Relaxed structures: Cmcm ZrGe2(010) on Fm-3m TiC(100)

5 cells of ZrGe2(010) on 8 of TiC(100), with [201] along [001]; the film is strained by +2.8% and +1.6% in the plane and −1.5% along its normal. The learned potential PET-MAD placed the film on the substrate, for up to three pairs of terminations. DFT then relaxed up to 6 Å on each side of the interface, with the rest of the substrate held and the rest of the film rigid, and the same atoms of each slab alone.

The interface (48 C, 40 Ge, 48 Ti and 20 Zr atoms), relaxed in r2SCAN+rVV10:
156
Lattice="6.1178 6.1178 0 -6.1178 6.1178 0 0 0 40.32" pbc="T T F"
C -0.001 0 7.293
C -3.06 3.059 7.293
C -0.001 3.059 7.293
C 3.058 3.059 7.293
C -3.06 6.118 7.293
C -0.001 6.118 7.293
C 3.058 6.118 7.293
C -0.001 9.177 7.293
Ti -1.531 1.53 7.393
Ti 1.528 1.53 7.393
Ti -4.59 4.589 7.393
Ti -1.531 4.589 7.393
Ti 1.528 4.589 7.393
Ti 4.587 4.589 7.393
Ti -1.531 7.648 7.393
Ti 1.528 7.648 7.393
Ti -0.001 0.002 9.482
C 1.528 1.529 9.466
Ti -3.06 3.061 9.482
Ti -0.001 3.061 9.482
Ti 3.058 3.061 9.482
C -1.531 4.588 9.466
C 1.528 4.588 9.466
C 4.587 4.588 9.466
Ti -3.06 6.12 9.482
Ti -0.001 6.12 9.482
Ti 3.058 6.12 9.482
C -1.531 7.647 9.466
C 1.528 7.647 9.466
C 4.587 7.647 9.466
Ti -0.001 9.178 9.482
C 1.528 10.706 9.466
C 0 -0.001 11.619
Ti -1.53 1.532 11.627
Ti 1.528 1.532 11.627
C -3.059 3.058 11.619
C 0 3.058 11.619
C 3.059 3.058 11.619
Ti -4.589 4.591 11.627
Ti -1.53 4.591 11.627
Ti 1.528 4.591 11.627
Ti 4.587 4.591 11.627
C -3.059 6.117 11.619
C 0 6.117 11.619
C 3.058 6.117 11.619
Ti -1.53 7.65 11.627
Ti 1.528 7.649 11.627
C 0 9.176 11.619
C -1.53 1.531 13.806
Ti 0.001 3.055 13.761
C -4.589 4.59 13.812
C -1.538 4.582 13.791
C 1.529 4.59 13.759
C 4.596 4.598 13.791
Ti -6.107 6.114 13.78
Ti -3.064 6.107 13.779
Ti -0.006 6.119 13.759
Ti 3.057 6.124 13.761
C -4.58 7.641 13.791
C -1.53 7.649 13.803
C 1.52 7.657 13.791
Ti -3.054 9.178 13.759
Ti 0.004 9.189 13.779
Ti 3.047 9.183 13.78
Ti 1.529 4.59 15.848
Ti -1.53 1.531 15.882
C 0.005 3.029 15.919
Ti -1.554 4.558 15.926
Ti 4.613 4.621 15.926
C -0.03 6.112 15.917
C 3.053 6.15 15.919
Ti -4.557 7.623 15.925
Ti -1.53 7.649 15.88
Ti 1.498 7.675 15.925
C -3.029 9.185 15.917
Ti -4.588 4.59 15.964
C -6.103 6.128 15.998
C -3.048 6.105 16
C -0.011 9.193 16
C 3.044 9.169 15.998
Ti 0.086 3.031 17.934
Ti 3.086 3.144 17.927
C 1.53 4.59 17.9
Ti -0.027 6.036 17.928
Ti 2.973 6.148 17.933
Ti 0.02 0.057 18.1
Ti -2.998 6.1 18.105
Ti 3.039 9.122 18.101
Ti -0.061 9.199 18.105
C -1.497 4.485 18.188
C 4.556 4.695 18.188
C 1.425 7.613 18.18
C -4.484 7.685 18.181
C -4.588 4.59 18.308
C -1.529 1.531 18.391
C -1.53 7.65 18.404
Ge 1.531 4.592 19.889
Zr 0.377 7.148 20.449
Zr -3.431 8.155 20.449
Zr -1.061 3.488 20.452
Zr -4.587 4.594 20.525
Zr 4.123 5.7 20.451
Ge 0.276 0.977 21.003
Ge 2.787 8.211 21.006
Ge -2.148 5.862 21.069
Ge -0.905 9.443 21.068
Ge 3.276 3.965 22.639
Ge -0.211 5.223 22.64
Ge -1.526 1.535 22.799
Ge -4.015 6.44 22.811
Ge 0.961 8.866 22.812
Zr 0.904 2.762 23.506
Zr -2.716 4.002 23.491
Zr 2.161 6.426 23.506
Zr -1.527 7.653 23.496
Zr -0.337 11.304 23.491
Ge 0.309 0.924 25.638
Ge -0.914 3.37 25.639
Ge -4.585 4.593 25.639
Ge 1.533 4.595 25.638
Ge -2.138 5.818 25.638
Ge 3.98 5.817 25.639
Ge 0.309 7.041 25.639
Ge -3.361 8.264 25.639
Ge 2.756 8.265 25.638
Ge -0.914 9.489 25.638
Zr -1.528 1.535 27.812
Zr 3.366 3.982 27.812
Zr -0.305 5.205 27.812
Zr -3.975 6.429 27.812
Zr 0.919 8.876 27.812
Ge 0.92 2.758 28.504
Ge -2.751 3.982 28.504
Ge 2.143 6.429 28.504
Ge -1.527 7.652 28.504
Ge -0.304 11.323 28.504
Ge -0.92 3.367 30.371
Ge -4.591 4.59 30.371
Ge 3.974 5.814 30.371
Ge 0.304 7.037 30.371
Ge -3.367 8.261 30.371
Zr 0.303 0.921 30.776
Zr 1.526 4.592 30.776
Zr -2.144 5.816 30.776
Zr 2.75 8.263 30.776
Zr -0.921 9.486 30.776
Ge -1.532 1.537 33.048
Ge 3.362 3.984 33.048
Ge -0.308 5.208 33.048
Ge -3.979 6.431 33.048
Ge 0.915 8.878 33.048
Ge 0.923 2.761 33.052
Ge -2.748 3.985 33.052
Ge 2.146 6.432 33.052
Ge -1.524 7.655 33.052
Ge -0.301 11.326 33.052

The strained slab of Cmcm ZrGe2(010) alone (40 Ge and 20 Zr atoms), relaxed in r2SCAN+rVV10:
60
Lattice="6.1178 6.1178 0 -6.1178 6.1178 0 0 0 25.6" pbc="T T F"
Ge 0.317 0.924 6.546
Ge 1.543 4.599 6.537
Ge 2.768 8.274 6.545
Zr -0.898 3.368 6.651
Zr -4.575 4.599 6.66
Ge -2.125 5.823 6.656
Zr 3.982 5.83 6.651
Zr 0.333 7.043 6.658
Zr -3.366 8.273 6.658
Ge -0.908 9.493 6.662
Ge -1.52 1.541 8.703
Ge 3.362 3.991 8.718
Ge -0.285 5.209 8.718
Ge -3.977 6.438 8.723
Ge 0.937 8.879 8.724
Zr 0.925 2.765 9.486
Zr -2.74 3.992 9.485
Zr 2.152 6.435 9.486
Zr -1.52 7.659 9.485
Zr -0.3 11.325 9.486
Ge 0.315 0.93 11.626
Ge -0.908 3.376 11.627
Ge -4.579 4.6 11.627
Ge 1.539 4.601 11.626
Ge -2.132 5.824 11.626
Ge 3.986 5.823 11.627
Ge 0.316 7.047 11.627
Ge -3.355 8.27 11.627
Ge 2.763 8.271 11.626
Ge -0.908 9.495 11.626
Zr -1.522 1.541 13.8
Zr 3.372 3.988 13.8
Zr -0.298 5.211 13.8
Zr -3.969 6.435 13.8
Zr 0.925 8.882 13.8
Ge 0.926 2.764 14.492
Ge -2.744 3.988 14.492
Ge 2.15 6.435 14.492
Ge -1.521 7.658 14.492
Ge -0.297 11.329 14.492
Ge -0.914 3.373 16.358
Ge -4.584 4.596 16.358
Ge 3.981 5.82 16.358
Ge 0.31 7.043 16.358
Ge -3.361 8.267 16.358
Zr 0.309 0.927 16.764
Zr 1.533 4.598 16.764
Zr -2.138 5.822 16.764
Zr 2.756 8.269 16.764
Zr -0.914 9.492 16.764
Ge -1.526 1.543 19.036
Ge 0.929 2.767 19.04
Ge -2.741 3.991 19.04
Ge 3.369 3.99 19.036
Ge -0.302 5.214 19.036
Ge -3.973 6.437 19.036
Ge 2.153 6.438 19.04
Ge -1.518 7.661 19.04
Ge 0.921 8.884 19.036
Ge -0.294 11.332 19.04

The interface (48 C, 40 Ge, 48 Ti and 20 Zr atoms), relaxed in r2SCAN+rVV10:
156
Lattice="6.1178 6.1178 0 -6.1178 6.1178 0 0 0 40.32" pbc="T T F"
C -0.001 0 7.29
C -3.06 3.059 7.29
C -0.001 3.059 7.29
C 3.058 3.059 7.29
C -3.06 6.118 7.29
C -0.001 6.118 7.29
C 3.058 6.118 7.29
C -0.001 9.177 7.29
Ti -1.531 1.53 7.391
Ti 1.528 1.53 7.391
Ti -4.59 4.589 7.391
Ti -1.531 4.589 7.391
Ti 1.528 4.589 7.391
Ti 4.587 4.589 7.391
Ti -1.531 7.648 7.391
Ti 1.528 7.648 7.391
Ti -0.001 0.002 9.48
C 1.528 1.529 9.463
Ti -3.06 3.061 9.48
Ti -0.001 3.061 9.48
Ti 3.058 3.061 9.48
C -1.531 4.588 9.463
C 1.528 4.588 9.463
C 4.587 4.588 9.463
Ti -3.06 6.12 9.48
Ti -0.001 6.12 9.48
Ti 3.058 6.12 9.48
C -1.531 7.647 9.463
C 1.528 7.647 9.463
C 4.587 7.647 9.463
Ti -0.001 9.178 9.48
C 1.528 10.706 9.463
C 0 -0.001 11.617
Ti -1.53 1.532 11.624
Ti 1.528 1.532 11.624
C -3.059 3.058 11.617
C 0 3.058 11.617
C 3.059 3.058 11.617
Ti -4.589 4.591 11.624
Ti -1.53 4.591 11.624
Ti 1.528 4.591 11.624
Ti 4.587 4.591 11.624
C -3.059 6.117 11.617
C 0 6.117 11.617
C 3.058 6.117 11.617
Ti -1.53 7.65 11.624
Ti 1.528 7.649 11.624
C 0 9.176 11.617
Ti 0 0.001 13.777
C 1.528 1.535 13.794
Ti -3.059 3.059 13.766
Ti 0.001 3.059 13.765
Ti 3.058 3.06 13.775
C -4.585 4.593 13.789
C -1.527 4.587 13.789
C 1.532 4.592 13.793
Ti -3.059 6.121 13.765
Ti 0 6.119 13.777
Ti 3.058 6.117 13.765
C -1.533 7.648 13.793
C 4.584 7.647 13.787
C 1.527 7.653 13.788
Ti -0.002 9.178 13.764
C -1.529 10.704 13.793
C 0.001 0.002 15.945
Ti 1.53 1.542 15.923
C 0.011 3.06 15.937
Ti -4.592 4.618 15.91
Ti -1.502 4.595 15.908
Ti 1.54 4.589 15.921
C -3.056 6.131 15.939
C -0.001 6.12 15.945
C 3.059 6.105 15.936
Ti -1.541 7.65 15.923
Ti 1.501 7.646 15.912
Ti 4.591 7.62 15.912
C -0.014 9.18 15.938
Ti -1.529 10.696 15.92
C -3.06 3.061 15.953
C 3.059 3.059 15.986
Ti 0.017 3.048 17.972
Ti -3.038 6.137 17.974
Ti 3.047 6.091 17.973
Ti -0.025 9.196 17.975
Ti 3.055 9.173 17.956
Ti 0.002 0.007 18.052
Ti 3.057 3.06 18.144
C -1.49 4.543 18.116
C -4.542 4.635 18.117
Ti 0.006 6.125 18.051
C 4.54 7.614 18.098
C 1.491 7.695 18.103
C 1.469 1.572 18.202
C 1.566 4.652 18.193
C -1.563 7.591 18.203
C -1.47 10.677 18.202
Ge -0.818 4.345 20.096
Ge -4.31 5.317 20.102
Ge 4.302 7.017 20.081
Ge 0.881 7.971 20.089
Zr 0.715 1.795 20.793
Ge 3.06 3.093 20.793
Zr 1.766 5.447 20.805
Zr -1.727 6.877 20.781
Zr -0.722 10.531 20.785
Zr -3.038 3.12 21.184
Ge 0.012 0.051 23.011
Ge 0.017 6.174 23.012
Ge -1.154 2.492 23.09
Ge 1.22 3.716 23.063
Ge -2.421 5.009 23.093
Ge 3.678 4.97 23.057
Ge 2.454 7.339 23.094
Ge -3.645 7.377 23.052
Ge -1.182 8.626 23.059
Ge 1.188 9.854 23.089
Zr 3.075 3.111 25.232
Zr -0.596 4.335 25.232
Zr -4.267 5.559 25.232
Zr 4.298 6.782 25.232
Zr 0.627 8.006 25.232
Ge 0.628 1.888 25.924
Ge -3.042 3.111 25.924
Ge 1.852 5.558 25.924
Ge -1.819 6.782 25.924
Ge -0.595 10.453 25.924
Ge -1.206 2.501 27.648
Ge 3.688 4.948 27.648
Ge 0.017 6.171 27.648
Ge -3.653 7.395 27.648
Ge 1.241 9.842 27.648
Zr 0.017 0.054 28.341
Zr 1.241 3.725 28.341
Zr -2.43 4.949 28.341
Zr 2.464 7.396 28.341
Zr -1.207 8.619 28.341
Ge 0.632 1.89 30.539
Ge -3.038 3.114 30.539
Ge 3.081 3.111 30.541
Ge -0.59 4.335 30.541
Ge -4.26 5.559 30.541
Ge 1.856 5.561 30.539
Ge -1.815 6.784 30.539
Ge 4.305 6.782 30.541
Ge 0.634 8.006 30.541
Ge -0.591 10.455 30.539
Zr -1.212 2.5 32.674
Zr 3.682 4.947 32.674
Zr 0.011 6.17 32.674
Zr -3.66 7.394 32.674
Zr 1.235 9.841 32.674
Ge 0.014 0.055 33.145
Ge 1.238 3.726 33.145
Ge -2.433 4.949 33.145
Ge 2.461 7.396 33.145
Ge -1.21 8.62 33.145

The strained slab of Cmcm ZrGe2(010) alone (40 Ge and 20 Zr atoms), relaxed in r2SCAN+rVV10:
60
Lattice="6.1178 6.1178 0 -6.1178 6.1178 0 0 0 26.88" pbc="T T F"
Ge 3.078 3.124 7.242
Ge -0.592 4.347 7.226
Ge -4.262 5.572 7.225
Ge 4.3 6.795 7.225
Ge 0.63 8.02 7.225
Zr 0.632 1.899 7.758
Zr -3.04 3.125 7.759
Zr 1.853 5.57 7.757
Zr -1.814 6.797 7.758
Zr -0.594 10.468 7.758
Ge 0.021 0.066 9.916
Ge -1.204 2.514 9.91
Ge 1.244 3.738 9.914
Ge -2.428 4.96 9.915
Ge 3.692 4.96 9.908
Ge 0.02 6.184 9.911
Ge -3.651 7.408 9.908
Ge 2.469 7.408 9.915
Ge -1.203 8.63 9.914
Ge 1.244 9.854 9.91
Zr 3.079 3.125 12.076
Zr -0.592 4.348 12.076
Zr -4.263 5.572 12.076
Zr 4.302 6.796 12.076
Zr 0.631 8.019 12.076
Ge 0.632 1.901 12.768
Ge -3.038 3.125 12.768
Ge 1.856 5.572 12.768
Ge -1.815 6.795 12.768
Ge -0.591 10.466 12.768
Ge -1.202 2.514 14.492
Ge 3.692 4.961 14.492
Ge 0.022 6.185 14.492
Ge -3.649 7.409 14.492
Ge 1.245 9.856 14.492
Zr 0.021 0.068 15.185
Zr 1.245 3.739 15.185
Zr -2.426 4.962 15.185
Zr 2.468 7.409 15.185
Zr -1.202 8.633 15.185
Ge 0.636 1.903 17.383
Ge -3.034 3.127 17.383
Ge 3.085 3.125 17.384
Ge -0.586 4.348 17.384
Ge -4.256 5.572 17.384
Ge 1.86 5.574 17.383
Ge -1.811 6.798 17.383
Ge 4.309 6.795 17.384
Ge 0.638 8.019 17.384
Ge -0.587 10.468 17.383
Zr -1.208 2.513 19.518
Zr 3.686 4.96 19.518
Zr 0.015 6.184 19.518
Zr -3.655 7.407 19.518
Zr 1.239 9.854 19.518
Ge 0.018 0.068 19.989
Ge 1.242 3.739 19.989
Ge -2.429 4.963 19.989
Ge 2.465 7.41 19.989
Ge -1.205 8.633 19.989

The interface (48 C, 40 Ge, 48 Ti and 20 Zr atoms), relaxed in r2SCAN+rVV10:
156
Lattice="6.1178 6.1178 0 -6.1178 6.1178 0 0 0 40.32" pbc="T T F"
C -0.001 0 7.423
C -3.06 3.059 7.423
C -0.001 3.059 7.423
C 3.058 3.059 7.423
C -3.06 6.118 7.423
C -0.001 6.118 7.423
C 3.058 6.118 7.423
C -0.001 9.177 7.423
Ti -1.531 1.53 7.523
Ti 1.528 1.53 7.523
Ti -4.59 4.589 7.523
Ti -1.531 4.589 7.523
Ti 1.528 4.589 7.523
Ti 4.587 4.589 7.523
Ti -1.531 7.648 7.523
Ti 1.528 7.648 7.523
Ti -0.001 0.002 9.613
C 1.528 1.529 9.596
Ti -3.06 3.061 9.613
Ti -0.001 3.061 9.613
Ti 3.058 3.061 9.613
C -1.531 4.588 9.596
C 1.528 4.588 9.596
C 4.587 4.588 9.596
Ti -3.06 6.12 9.613
Ti -0.001 6.12 9.613
Ti 3.058 6.12 9.613
C -1.531 7.647 9.596
C 1.528 7.647 9.596
C 4.587 7.647 9.596
Ti -0.001 9.178 9.613
C 1.528 10.706 9.596
C 0 -0.001 11.749
C -3.059 3.058 11.749
C 0 3.058 11.749
C 3.059 3.058 11.749
C -3.059 6.117 11.749
C 0 6.117 11.749
C 3.058 6.117 11.749
C 0 9.176 11.749
Ti -1.53 1.532 11.757
Ti 1.528 1.532 11.757
Ti -4.589 4.591 11.757
Ti -1.53 4.591 11.757
Ti 1.528 4.591 11.757
Ti 4.587 4.591 11.757
Ti -1.53 7.65 11.757
Ti 1.528 7.649 11.757
C 1.533 1.534 13.927
Ti -0.001 3.06 13.894
Ti 3.059 3.063 13.895
C -1.535 4.586 13.927
C 1.526 4.593 13.927
C 4.585 4.586 13.927
Ti -6.116 6.116 13.895
Ti -3.06 6.118 13.896
Ti -0.003 6.12 13.895
Ti 3.058 6.118 13.896
C -1.527 7.646 13.927
C 4.59 7.644 13.927
C 1.531 7.651 13.927
Ti -0.001 9.177 13.902
Ti 3.057 9.174 13.895
C 1.525 10.709 13.927
Ti -1.547 4.583 16.024
Ti 1.522 4.607 16.024
Ti 4.594 7.63 16.024
Ti -4.572 7.653 16.024
Ti -1.522 7.651 16.036
Ti 1.527 7.657 16.036
Ti -1.529 10.698 16.036
Ti 1.52 10.704 16.035
C -0.001 3.059 16.074
C -3.06 6.118 16.085
C -0.001 6.123 16.072
C 3.058 6.118 16.086
C -3.055 9.177 16.072
C -0.001 9.177 16.105
C 3.053 9.177 16.072
C -0.001 12.231 16.072
Ti -0.001 3.059 18.085
Ti 3.062 3.083 18.113
Ti -6.096 6.113 18.112
Ti -0.024 6.123 18.112
Ti 3.053 9.153 18.112
Ti -3.06 6.118 18.153
Ti 3.058 6.118 18.155
Ti -0.001 9.177 18.217
C -1.486 1.516 18.326
C 1.545 1.574 18.321
C -1.547 4.544 18.321
C -4.602 4.614 18.341
C 1.483 4.603 18.327
C 4.563 4.577 18.343
C -1.518 7.622 18.342
C 1.552 7.659 18.344
Ge -0.919 1.222 20.318
Ge 1.835 2.131 20.315
Ge -1.839 3.984 20.315
Ge 0.914 4.892 20.318
Ge 1.817 8.468 20.448
Ge -0.707 7.354 20.455
Ge -1.823 9.88 20.45
Ge 0.7 10.998 20.456
Ge -3.062 6.116 20.803
Ge 3.057 6.116 20.803
Zr -0.002 3.057 22.291
Zr -3.725 4.308 22.722
Zr 4.867 5.452 22.718
Zr 1.245 6.778 22.716
Zr -2.398 7.923 22.722
Ge 2.413 4.244 23.308
Ge -1.198 5.468 23.314
Ge -4.926 6.763 23.313
Ge 3.7 7.987 23.308
Ge -0.003 9.174 23.29
Ge -0.615 1.221 25.079
Ge 0.609 4.892 25.079
Ge -3.062 6.115 25.079
Ge 1.832 8.562 25.079
Ge -1.838 9.786 25.079
Zr 1.832 2.445 25.772
Zr -1.839 3.669 25.772
Zr 3.055 6.116 25.772
Zr -0.615 7.339 25.772
Zr 0.608 11.01 25.772
Ge -0.003 3.055 27.944
Ge -3.673 4.279 27.944
Ge 2.444 4.28 27.944
Ge -1.226 5.503 27.944
Ge 4.891 5.502 27.944
Ge -4.897 6.727 27.944
Ge 1.221 6.726 27.944
Ge -2.45 7.949 27.944
Ge 3.668 7.95 27.944
Ge -0.003 9.174 27.944
Zr -0.618 1.217 30.083
Zr 0.605 4.888 30.083
Zr -3.065 6.112 30.083
Zr 1.829 8.559 30.083
Zr -1.842 9.782 30.083
Ge 1.829 2.443 30.859
Ge -1.841 3.667 30.859
Ge 3.053 6.114 30.859
Ge -0.618 7.338 30.859
Ge 0.606 11.008 30.859
Zr 2.442 4.278 32.879
Zr -1.229 5.501 32.879
Zr -4.9 6.725 32.879
Zr 3.665 7.949 32.879
Zr -0.006 9.172 32.879
Ge -0.003 3.053 32.98
Ge -3.674 4.276 32.98
Ge 4.891 5.5 32.98
Ge 1.22 6.723 32.98
Ge -2.45 7.947 32.98

The strained slab of Cmcm ZrGe2(010) alone (40 Ge and 20 Zr atoms), relaxed in r2SCAN+rVV10:
60
Lattice="6.1178 6.1178 0 -6.1178 6.1178 0 0 0 25.6" pbc="T T F"
Ge -0.633 1.201 6.57
Ge 1.813 2.423 6.559
Ge -1.858 3.647 6.559
Ge 0.59 4.872 6.57
Ge -3.08 6.095 6.57
Ge 3.036 6.094 6.559
Ge -0.634 7.317 6.559
Ge 1.814 8.542 6.57
Ge -1.857 9.766 6.57
Ge 0.589 10.988 6.559
Zr -0.022 3.035 8.828
Zr -3.692 4.259 8.828
Zr 4.872 5.483 8.828
Zr 1.202 6.706 8.828
Zr -2.469 7.93 8.828
Ge 2.425 4.259 9.249
Ge -1.245 5.482 9.249
Ge -4.916 6.706 9.249
Ge 3.649 7.929 9.249
Ge -0.022 9.153 9.249
Ge -0.632 1.2 11.123
Ge 0.591 4.871 11.123
Ge -3.079 6.094 11.123
Ge 1.815 8.541 11.123
Ge -1.856 9.765 11.123
Zr 1.814 2.424 11.816
Zr -1.856 3.648 11.816
Zr 3.038 6.095 11.816
Zr -0.633 7.319 11.816
Zr 0.591 10.989 11.816
Ge -0.02 3.034 13.989
Ge -3.691 4.258 13.989
Ge 2.427 4.259 13.988
Ge -1.244 5.482 13.988
Ge 4.874 5.481 13.989
Ge -4.915 6.706 13.988
Ge 1.203 6.705 13.989
Ge -2.467 7.929 13.989
Ge 3.65 7.93 13.988
Ge -0.02 9.153 13.988
Zr -0.636 1.196 16.127
Zr 0.588 4.867 16.127
Zr -3.083 6.091 16.127
Zr 1.811 8.538 16.127
Zr -1.859 9.761 16.127
Ge 1.812 2.423 16.904
Ge -1.859 3.646 16.904
Ge 3.036 6.093 16.904
Ge -0.635 7.317 16.904
Ge 0.589 10.988 16.904
Zr 2.424 4.257 18.923
Zr -1.246 5.481 18.923
Zr -4.917 6.704 18.923
Zr 3.648 7.928 18.923
Zr -0.023 9.151 18.923
Ge -0.021 3.032 19.025
Ge -3.691 4.255 19.025
Ge 4.874 5.479 19.025
Ge 1.203 6.702 19.025
Ge -2.468 7.926 19.025
